Relaxed structures from a DFT study of gaseous SbEt2; name: diethylantimony

They can include metastable forms and fragments. An ion may have rearranged or come apart. Learned potentials proposed many of the starting structures.

The neutral form of SbEt2 (4 C, 10 H and 1 Sb atoms, doublet), relaxed in ωB97X-D3(BJ):
15
pbc="F F F"
Sb -1.514 1.281 -0.172
C -0.74 -1.449 1.097
C -0.841 0.035 1.453
H -1.706 -1.847 0.746
H -0.429 -2.053 1.967
H -0.003 -1.624 0.297
H 0.132 0.424 1.796
H -1.549 0.192 2.282
C 1.446 0.849 -1.016
C 0.025 0.657 -1.546
H 1.639 1.902 -0.75
H 1.628 0.245 -0.113
H 2.2 0.554 -1.765
H -0.13 1.234 -2.472
H -0.159 -0.4 -1.802

The cation of SbEt2 (4 C, 10 H and 1 Sb atoms, charge +1, singlet), relaxed in ωB97X-D3(BJ):
15
pbc="F F F"
Sb -1.698 0.498 -0.247
C -0.673 -1.313 1.171
C -0.657 0.18 1.544
H -1.269 -1.583 0.221
H -1.189 -1.934 1.916
H 0.326 -1.709 0.946
H 0.348 0.611 1.592
H -1.24 0.418 2.44
C 1.359 0.72 -0.993
C -0.047 0.615 -1.573
H 1.475 1.603 -0.347
H 1.637 -0.173 -0.413
H 2.091 0.814 -1.809
H -0.303 1.498 -2.19
H -0.162 -0.244 -2.258

The anion of SbEt2 (4 C, 10 H and 1 Sb atoms, charge -1, singlet), relaxed in ωB97X-D3(BJ):
15
pbc="F F F"
Sb -1.527 1.289 -0.171
C -0.816 -1.499 1.135
C -0.825 -0.005 1.457
H -1.823 -1.84 0.839
H -0.476 -2.125 1.987
H -0.146 -1.716 0.285
H 0.18 0.321 1.777
H -1.499 0.198 2.309
C 1.484 0.934 -1.06
C 0.062 0.649 -1.543
H 1.619 2.011 -0.86
H 1.693 0.409 -0.112
H 2.262 0.618 -1.787
H -0.133 1.181 -2.491
H -0.055 -0.426 -1.764
